Relaxed point defects in Bi2Ti4O11 (C2/c)

Each is one defect in a periodic cell, named by the atoms that it adds and removes. Nearby atoms may have rearranged, and its site needn't be the most stable one. Unless it was free, the lattice is the bulk crystal's, which may come from another functional.

Fe in place of one Bi atom (Bi11FeO66Ti24, charge +1, atomic moments summing to 3.8 μB), loosely relaxed in r2SCAN:
102
Lattice="7.335 -5.7071 0.0082 7.335 5.7071 0.0082 -0.8029 0 14.9821" pbc="T T T"
Ti 9.455 -0.917 0.273
Ti 2.157 0.993 0.295
Ti 9.399 2.872 0.268
O 9.267 0.955 0.515
O 9.274 -2.835 0.574
O 2.106 -0.935 0.58
O 6.519 4.735 1.042
O 3.817 -2.965 1.221
O 6.332 -2.704 1.219
O 11.219 -0.86 1.238
O 6.481 0.879 1.182
O 3.881 1.075 1.257
O 8.25 -4.735 1.832
O 8.355 2.869 1.909
O 8.492 -0.961 2.046
Ti 7.885 -2.851 2.065
Ti 7.965 4.778 2.134
Ti 8.017 0.952 2.17
Bi 4.514 -1.253 2.433
Bi 11.877 0.698 2.679
Bi 4.624 2.562 2.965
O 2.452 -0.87 3.397
O 9.865 1.032 3.458
O 6.966 4.771 3.669
O 7.257 -2.746 3.794
O 7.162 1.059 3.791
O 2.628 2.083 3.761
O 4.558 -2.775 4.033
O 11.588 -1.049 4.088
O 4.652 0.648 4.156
Fe 2.904 0.515 4.607
Bi 9.621 -0.932 4.947
Bi 9.969 2.745 4.998
Ti 6.285 -2.853 5.333
O 5.731 2.836 5.448
Ti 6.283 4.736 5.387
O 5.847 -4.768 5.514
Ti 6.351 0.944 5.465
O 6.023 -0.951 5.7
O 3.057 -0.608 6.053
O 10.383 0.76 6.217
O 7.816 4.636 6.293
O 10.353 -2.557 6.356
O 7.87 1.026 6.392
O 7.687 -2.903 6.485
O 4.636 -2.843 6.751
O 12.395 -0.931 7.027
O 4.99 0.977 7.007
Ti 4.829 -0.917 7.246
Ti 12.175 0.951 7.246
Ti 4.74 2.882 7.248
Ti 9.048 -2.841 7.725
Ti 1.684 -0.88 7.716
Ti 9.083 0.962 7.856
O 1.574 0.964 8.013
O 8.985 2.854 8.005
O 8.871 -0.945 8.054
O 6.105 -4.565 8.552
O 6.046 -1.074 8.619
O 3.438 -0.987 8.632
O 6.09 2.855 8.572
O 10.837 0.894 8.742
O 3.485 2.762 8.756
O 7.92 4.782 9.312
O 7.959 0.957 9.442
O 8.03 -2.84 9.517
Ti 7.597 -4.709 9.626
Ti 7.59 -0.967 9.629
Ti 7.565 2.885 9.581
Bi 4.092 -2.599 10.171
Bi 4.134 1.208 10.201
Bi 11.501 -0.687 10.285
O 2.07 0.939 10.841
O 9.371 2.925 10.831
O 9.428 -0.878 10.878
O 6.657 -4.869 11.202
O 6.668 2.794 11.202
O 6.723 -0.982 11.266
O 4.012 -0.935 11.644
O 11.297 1.05 11.634
O 3.973 2.884 11.636
Bi 9.22 1.224 12.249
Bi 9.253 -2.603 12.312
Bi 1.972 -0.673 12.363
Ti 5.882 -4.766 12.903
Ti 5.836 -0.927 12.893
Ti 5.835 2.866 12.861
O 12.735 -0.948 13.007
O 5.479 -2.862 13.079
O 5.473 0.956 13.078
O 2.649 0.976 13.738
O 9.957 2.788 13.716
O 7.414 -4.808 13.832
O 9.944 -1.037 13.755
O 7.374 2.912 13.828
O 7.332 -0.973 13.914
O 4.438 -0.956 14.475
O 11.899 0.945 14.49
O 4.554 2.846 14.471
Ti 4.315 -2.903 14.637
Ti 11.714 -0.991 14.749
Ti 4.398 0.959 14.781

Fe in place of one Bi atom (Bi11FeO66Ti24, charge +3, atomic moments summing to 1.9 μB), relaxed in r2SCAN:
102
Lattice="7.335 -5.7071 0.0082 7.335 5.7071 0.0082 -0.8029 0 14.9821" pbc="T T T"
Ti 9.39 -0.92 0.216
Ti 2.171 0.984 0.223
Ti 9.513 2.899 0.303
O 9.192 -2.822 0.448
O 1.967 -0.924 0.551
O 9.64 0.965 0.729
O 6.574 1.009 1.018
O 11.183 -1.195 1.205
O 3.898 1.185 1.181
O 6.388 -2.78 1.312
O 3.913 -2.71 1.288
O 6.379 4.703 1.251
O 8.317 -0.891 1.824
O 8.365 -4.724 1.885
O 8.384 2.884 1.948
Ti 7.957 4.777 2.041
Ti 8.173 -2.875 2.172
Ti 7.973 0.987 2.18
Bi 11.571 0.873 2.326
Bi 4.518 2.882 2.478
Bi 5.232 -1.469 2.66
O 9.843 -2.698 3.218
O 9.714 0.918 3.468
O 2.464 -1.038 3.604
O 7.148 -2.426 3.735
O 6.876 0.902 3.67
O 7.357 5.023 3.862
O 4.636 -3.111 3.991
O 11.835 -0.892 4.139
Bi 9.659 -1.195 4.876
Fe 1.632 -0.388 4.907
O 1.645 1.201 4.896
Bi 10.059 2.438 5.057
Ti 6.02 4.763 5.258
Ti 6.341 -2.85 5.398
O 5.797 -0.897 5.481
Ti 6.437 0.965 5.475
O 5.889 2.839 5.497
O 6.063 -4.739 5.68
O 2.95 -0.789 6.169
O 7.92 4.624 6.166
O 10.537 0.714 6.304
O 8.013 0.938 6.258
O 7.801 -2.667 6.416
O 10.473 -2.598 6.356
O 4.79 -2.845 6.76
O 12.518 -0.941 7.028
O 5.056 0.972 6.953
Ti 4.829 -0.904 7.198
Ti 12.271 0.964 7.291
Ti 4.842 2.853 7.27
Ti 9.153 -2.912 7.733
Ti 1.801 -0.975 7.794
Ti 9.177 0.879 7.853
O 1.544 0.939 7.974
O 8.974 2.835 7.977
O 9.014 -0.967 8.087
O 6.139 -1.055 8.472
O 6.113 -4.587 8.678
O 3.507 -0.999 8.666
O 3.542 2.701 8.746
O 6.114 2.836 8.65
O 10.875 0.959 8.787
O 7.983 0.925 9.387
O 7.99 4.756 9.391
O 8.101 -2.853 9.48
Ti 7.671 -4.724 9.629
Ti 7.62 -0.982 9.577
Ti 7.641 2.85 9.612
Bi 4.187 -2.672 10.191
Bi 11.533 -0.703 10.261
Bi 4.248 1.207 10.251
O 2.162 0.971 10.839
O 9.462 2.856 10.818
O 9.456 -0.863 10.873
O 6.696 -1.047 11.181
O 6.782 -4.845 11.258
O 6.791 2.773 11.261
O 4.044 2.944 11.609
O 4.04 -0.976 11.654
O 11.404 1.016 11.671
Bi 9.314 -2.6 12.254
Bi 1.981 -0.71 12.277
Bi 9.309 1.195 12.318
Ti 5.845 -0.914 12.823
Ti 5.919 -4.749 12.873
Ti 5.931 2.833 12.894
O 5.43 0.961 12.972
O 5.561 -2.848 13.119
O 5.524 4.75 13.062
O 10.011 -0.945 13.708
O 2.659 0.869 13.715
O 7.413 -0.778 13.795
O 10.031 2.822 13.785
O 7.419 -4.792 13.853
O 7.428 2.733 13.925
O 4.564 2.856 14.42
O 4.584 -0.945 14.485
Ti 11.718 -0.984 14.638
O 11.899 0.941 14.568
Ti 4.433 -2.85 14.695
Ti 4.414 0.942 14.733

Fe in place of one Bi atom (Bi11FeO66Ti24, charge -3), loosely relaxed in r2SCAN:
102
Lattice="7.335 -5.7071 0.0082 7.335 5.7071 0.0082 -0.8029 0 14.9821" pbc="T T T"
Ti 9.48 -0.925 0.259
Ti 2.124 0.984 0.262
Ti 9.471 2.897 0.264
O 9.392 -2.835 0.511
O 2.047 -0.936 0.493
O 9.342 0.97 0.501
O 6.557 -2.865 1.052
O 6.494 0.925 1.103
O 6.56 4.805 1.056
O 11.236 -0.838 1.25
O 3.899 -2.837 1.255
O 3.885 0.975 1.309
O 8.32 2.851 1.849
O 8.403 -4.742 1.926
O 8.379 -0.933 1.893
Ti 8.012 0.96 2.093
Ti 8.033 -2.848 2.156
Ti 8.058 4.778 2.18
Bi 11.84 0.791 2.714
Bi 4.419 -1.034 2.845
Bi 4.426 2.535 2.902
O 9.744 -2.739 3.342
O 2.392 -1.16 3.308
O 9.794 0.952 3.359
O 7.037 -2.725 3.703
O 7.082 0.983 3.739
O 7.038 4.722 3.706
O 4.376 -2.852 4.197
O 11.705 -0.937 4.174
O 4.281 0.89 4.352
Bi 9.651 -1.111 4.814
Bi 9.64 2.834 4.825
Ti 6.24 -2.873 5.37
Ti 6.246 0.935 5.37
Ti 6.227 4.751 5.366
O 5.87 -4.759 5.549
O 5.82 2.833 5.545
O 5.85 -0.949 5.581
Fe 3.084 0.923 6.034
O 10.421 -2.79 6.187
O 3.079 -1.078 6.2
O 7.77 -2.827 6.348
O 10.365 1.001 6.273
O 7.709 0.948 6.434
O 7.732 4.677 6.382
O 4.959 -2.872 7.006
O 12.237 -0.938 6.978
O 4.755 0.947 7.006
Ti 4.795 -1.009 7.26
Ti 12.133 0.957 7.269
Ti 4.832 2.922 7.265
Ti 9.074 -2.867 7.678
Ti 1.736 -0.983 7.659
O 1.876 0.929 7.731
Ti 9.097 0.933 7.726
O 8.965 -0.963 7.991
O 8.972 2.824 8.02
O 6.149 -4.792 8.565
O 6.124 -0.96 8.602
O 6.152 2.84 8.568
O 3.502 -1.034 8.765
O 10.849 0.896 8.792
O 3.51 2.865 8.755
O 8.033 -2.914 9.355
O 0.701 -0.926 9.359
O 8.019 0.932 9.455
Ti 7.635 -0.969 9.591
Ti 7.655 2.853 9.6
Ti 7.586 -4.774 9.678
Bi 4.177 -2.617 10.204
Bi 11.504 -0.728 10.217
Bi 4.135 1.192 10.153
O 2.095 0.953 10.814
O 9.452 -0.953 10.852
O 9.45 2.897 10.864
O 6.684 -4.826 11.229
O 6.743 -1.078 11.227
O 6.727 2.819 11.213
O 4.022 -0.908 11.631
O 4.006 2.861 11.632
O 11.332 0.982 11.651
Bi 9.3 -2.594 12.349
Bi 1.986 -0.729 12.349
Bi 9.299 1.207 12.345
Ti 5.813 -4.748 12.932
Ti 5.862 -0.953 12.877
Ti 5.858 2.86 12.871
O 5.462 -2.851 13.039
O 5.457 4.748 13.035
O 5.479 0.947 13.059
O 9.98 -0.988 13.715
O 2.643 0.92 13.737
O 9.974 2.849 13.702
O 7.385 2.86 13.846
O 7.362 -4.76 13.875
O 7.382 -0.961 13.862
O 4.508 -0.953 14.442
O 11.829 0.956 14.438
O 4.518 2.845 14.463
Ti 4.408 -2.842 14.791
Ti 11.773 -0.974 14.8
Ti 4.401 0.944 14.758

Fe in place of one Bi atom (Bi11FeO66Ti24, charge -2, atomic moments summing to 3 μB), loosely relaxed in r2SCAN:
102
Lattice="7.335 -5.7071 0.0082 7.335 5.7071 0.0082 -0.8029 0 14.9821" pbc="T T T"
Ti 9.486 -0.917 0.256
Ti 2.137 0.992 0.252
Ti 9.481 2.902 0.262
O 9.379 -2.837 0.505
O 2.044 -0.932 0.499
O 9.327 0.971 0.477
O 6.56 -2.88 1.056
O 6.487 0.938 1.12
O 6.559 4.802 1.059
O 3.892 -2.839 1.239
O 11.23 -0.825 1.238
O 3.877 0.996 1.287
O 8.329 2.852 1.843
O 8.408 -4.745 1.923
O 8.373 -0.932 1.877
Ti 8.018 0.964 2.102
Ti 8.041 -2.853 2.163
Ti 8.059 4.778 2.183
Bi 11.835 0.79 2.741
Bi 4.453 -1.035 2.849
Bi 4.442 2.551 2.884
O 9.742 -2.753 3.345
O 2.394 -1.163 3.321
O 9.793 0.958 3.332
O 7.038 -2.733 3.696
O 7.103 0.989 3.742
O 7.025 4.723 3.692
O 4.372 -2.861 4.193
O 11.698 -0.927 4.182
O 4.316 0.867 4.275
Bi 9.638 -1.093 4.814
Bi 9.623 2.832 4.842
Ti 6.25 -2.87 5.367
Ti 6.263 0.935 5.366
Ti 6.238 4.749 5.359
O 5.893 -4.761 5.547
O 5.8 2.832 5.523
O 5.838 -0.95 5.558
Fe 3.049 0.892 6.031
O 10.405 -2.691 6.218
O 3.066 -1.203 6.213
O 7.784 -2.796 6.322
O 10.38 0.993 6.29
O 7.749 4.638 6.339
O 7.726 0.942 6.423
O 5.009 -2.888 7.015
O 12.303 -0.933 6.998
O 4.844 0.953 7.012
Ti 4.781 -0.991 7.248
Ti 12.13 0.963 7.261
Ti 4.805 2.912 7.254
Ti 9.061 -2.865 7.694
Ti 1.725 -0.991 7.669
O 1.739 0.927 7.748
Ti 9.089 0.929 7.742
O 8.942 -0.956 8.026
O 8.956 2.802 8.052
O 6.128 -4.788 8.59
O 6.104 -0.981 8.614
O 6.118 2.847 8.587
O 3.489 2.805 8.735
O 3.484 -0.992 8.755
O 10.844 0.89 8.783
O 8.018 -2.907 9.384
O 8.012 4.762 9.391
O 7.988 0.933 9.457
Ti 7.613 -0.966 9.596
Ti 7.623 2.85 9.599
Ti 7.592 -4.777 9.653
Bi 4.162 -2.601 10.191
Bi 11.502 -0.71 10.228
Bi 4.155 1.19 10.174
O 2.104 0.947 10.808
O 9.447 -0.942 10.855
O 9.441 2.904 10.87
O 6.704 -4.829 11.225
O 6.73 -1.067 11.236
O 6.713 2.801 11.224
O 4.024 -0.907 11.637
O 11.345 0.993 11.642
O 4.006 2.865 11.638
Bi 9.294 -2.583 12.338
Bi 1.976 -0.727 12.331
Bi 9.307 1.222 12.343
Ti 5.831 -4.739 12.917
Ti 5.869 -0.951 12.881
Ti 5.865 2.866 12.878
O 5.474 -2.851 13.045
O 5.467 4.755 13.04
O 5.487 0.949 13.069
O 9.989 -0.998 13.72
O 2.655 0.908 13.742
O 9.986 2.851 13.706
O 7.397 -0.962 13.848
O 7.4 2.867 13.831
O 7.378 -4.757 13.859
O 11.85 0.954 14.436
O 4.532 -0.953 14.461
O 4.536 2.847 14.47
Ti 4.415 -2.846 14.799
Ti 11.771 -0.966 14.805
Ti 4.405 0.946 14.767

Fe in place of one Bi atom (Bi11FeO66Ti24, atomic moments summing to 4.8 μB), loosely relaxed in r2SCAN:
102
Lattice="7.335 -5.7071 0.0082 7.335 5.7071 0.0082 -0.8029 0 14.9821" pbc="T T T"
Ti 9.482 -0.92 0.257
Ti 2.124 0.983 0.251
Ti 9.468 2.894 0.256
O 9.363 -2.84 0.496
O 2.04 -0.94 0.489
O 9.342 0.961 0.485
O 6.521 -2.857 1.113
O 6.464 0.945 1.146
O 6.535 4.77 1.116
O 3.89 -2.842 1.251
O 11.231 -0.89 1.272
O 3.865 0.992 1.26
O 8.389 -4.75 1.908
O 8.383 -0.933 1.89
O 8.353 2.846 1.862
Ti 8.005 0.954 2.09
Ti 8.039 -2.857 2.152
Ti 8.065 4.774 2.189
Bi 4.476 -1.1 2.683
Bi 11.879 0.779 2.722
Bi 4.485 2.666 2.674
O 9.802 -2.774 3.305
O 2.449 -1.144 3.296
O 9.837 0.967 3.365
O 7.127 -2.735 3.752
O 7.196 1.008 3.768
O 7.099 4.706 3.75
O 4.422 -2.853 4.15
O 4.424 0.942 4.127
O 11.745 -0.971 4.16
Bi 9.69 -1.161 4.789
Bi 9.677 2.799 4.765
Ti 6.244 -2.842 5.361
Ti 6.321 0.948 5.364
Ti 6.241 4.739 5.37
O 5.856 -4.755 5.563
O 5.846 -0.934 5.573
Fe 3.273 0.946 5.588
O 5.839 2.839 5.58
O 10.332 -2.948 6.187
O 2.992 -0.834 6.208
O 10.373 0.997 6.284
O 7.722 -2.814 6.422
O 7.697 4.689 6.446
O 7.736 0.936 6.453
O 4.77 0.954 6.881
O 4.902 -2.842 6.989
O 12.193 -0.956 6.988
Ti 4.836 -0.999 7.325
Ti 12.117 0.968 7.254
Ti 4.834 2.921 7.322
Ti 1.684 -0.978 7.722
Ti 9.114 0.939 7.735
Ti 9.004 -2.871 7.759
O 8.984 -0.97 8.027
O 1.613 0.93 8.011
O 8.969 2.834 8.037
O 6.108 -4.78 8.563
O 6.143 -0.873 8.562
O 6.134 2.762 8.564
O 3.491 -1.022 8.742
O 3.479 2.805 8.728
O 10.84 0.912 8.796
O 7.957 -2.863 9.411
O 7.973 4.733 9.417
O 8.034 0.938 9.472
Ti 7.587 -4.77 9.616
Ti 7.647 2.829 9.647
Ti 7.654 -0.933 9.653
Bi 4.128 -2.639 10.233
Bi 11.471 -0.705 10.238
Bi 4.106 1.174 10.214
O 9.411 -0.957 10.87
O 2.056 0.968 10.857
O 9.405 2.884 10.889
O 6.66 -4.841 11.209
O 6.681 -1.025 11.209
O 6.677 2.792 11.209
O 3.991 -0.911 11.651
O 11.317 0.986 11.665
O 3.998 2.865 11.657
Bi 1.945 -0.717 12.349
Bi 9.298 -2.619 12.379
Bi 9.28 1.185 12.392
Ti 5.851 -4.751 12.886
Ti 5.858 -0.952 12.887
Ti 5.852 2.863 12.884
O 5.469 -2.857 13.047
O 5.478 0.945 13.072
O 5.471 4.75 13.058
O 10 -0.98 13.74
O 2.658 0.918 13.733
O 9.995 2.821 13.729
O 7.397 -4.761 13.828
O 7.401 -0.965 13.828
O 7.403 2.847 13.817
O 4.534 -0.961 14.475
O 11.874 0.946 14.477
O 4.536 2.845 14.486
Ti 4.4 0.936 14.742
Ti 4.425 -2.871 14.771
Ti 11.782 -0.96 14.796

Fe in place of one Bi atom (Bi11FeO66Ti24, charge +2, atomic moments summing to 2.8 μB), loosely relaxed in r2SCAN:
102
Lattice="7.335 -5.7071 0.0082 7.335 5.7071 0.0082 -0.8029 0 14.9821" pbc="T T T"
Ti 9.403 -0.92 0.213
Ti 2.166 1.003 0.232
Ti 9.511 2.887 0.289
O 9.193 -2.819 0.439
O 1.978 -0.927 0.519
O 9.642 0.956 0.711
O 6.573 1.009 1.018
O 11.202 -1.186 1.217
O 3.899 1.176 1.181
O 6.357 -2.75 1.343
O 3.898 -2.714 1.296
O 6.407 4.695 1.262
O 8.322 -0.894 1.818
O 8.338 -4.716 1.862
O 8.405 2.869 1.933
Ti 8.012 4.774 2.043
Ti 8.126 -2.855 2.187
Ti 7.97 0.976 2.17
Bi 11.618 0.829 2.367
Bi 4.526 2.892 2.501
Bi 5.027 -1.429 2.698
O 9.846 -2.682 3.193
O 9.726 0.888 3.447
O 2.606 -0.963 3.455
O 6.893 0.934 3.677
O 7.162 -2.452 3.761
O 7.418 4.896 3.864
O 4.592 -3.107 4.017
O 11.863 -0.906 4.123
Fe 1.693 -0.462 4.842
Bi 9.698 -1.22 4.855
O 1.611 1.155 4.919
Bi 9.977 2.425 5.009
Ti 6.108 4.76 5.322
Ti 6.348 -2.845 5.4
O 5.769 -0.896 5.461
Ti 6.422 0.95 5.477
O 5.879 2.831 5.515
O 6.029 -4.738 5.648
O 2.966 -0.87 6.166
O 10.519 0.766 6.289
O 7.99 0.923 6.271
O 7.84 4.714 6.276
O 10.462 -2.626 6.355
O 7.767 -2.651 6.463
O 4.818 -2.843 6.797
O 12.463 -0.939 7.019
O 5.03 0.964 6.954
Ti 4.782 -0.911 7.193
Ti 12.266 0.977 7.28
Ti 4.836 2.854 7.267
Ti 9.144 -2.911 7.73
Ti 1.735 -0.967 7.734
Ti 9.173 0.886 7.854
O 1.58 0.946 8.006
O 8.973 2.828 7.984
O 9.011 -0.963 8.09
O 6.12 -1.042 8.487
O 6.117 2.834 8.637
O 6.128 -4.612 8.654
O 3.494 -0.996 8.671
O 10.879 0.947 8.78
O 3.54 2.731 8.759
O 7.98 0.927 9.388
O 7.988 4.754 9.39
O 8.089 -2.852 9.485
Ti 7.677 -4.726 9.63
Ti 7.601 -0.981 9.56
Ti 7.646 2.856 9.605
Bi 4.172 -2.617 10.155
Bi 4.232 1.219 10.236
Bi 11.544 -0.686 10.253
O 2.155 0.973 10.848
O 9.46 2.858 10.817
O 9.469 -0.854 10.874
O 6.77 -4.859 11.248
O 6.699 -1.052 11.186
O 6.783 2.78 11.251
O 4.049 2.944 11.614
O 4.04 -0.972 11.656
O 11.417 1.01 11.683
Bi 9.322 -2.569 12.262
Bi 1.982 -0.692 12.298
Bi 9.332 1.205 12.322
Ti 5.853 -0.913 12.824
Ti 5.922 -4.743 12.871
Ti 5.929 2.831 12.884
O 5.436 0.959 12.973
O 5.578 -2.846 13.14
O 5.543 4.75 13.078
O 10.032 -0.95 13.722
O 2.667 0.882 13.713
O 7.438 -4.791 13.829
O 7.426 -0.777 13.789
O 10.05 2.816 13.793
O 7.436 2.724 13.905
O 4.576 2.855 14.424
O 4.583 -0.941 14.48
O 11.921 0.942 14.583
Ti 4.457 -2.842 14.726
Ti 11.754 -0.981 14.661
Ti 4.41 0.945 14.734
